Relaxed crystal structures

NiPd2Te2 (P63/mmc), relaxed in r2SCAN+rVV10:
{"group": "P6_3/mmc", "cell": {"a": 4.039, "c": 15.085}, "sites": [["Ni", "2c", "1/3", "2/3", 0.25], ["Pd", "4e", 0, 0, 0.1643], ["Te", "4f", "1/3", "2/3", 0.5963]]}
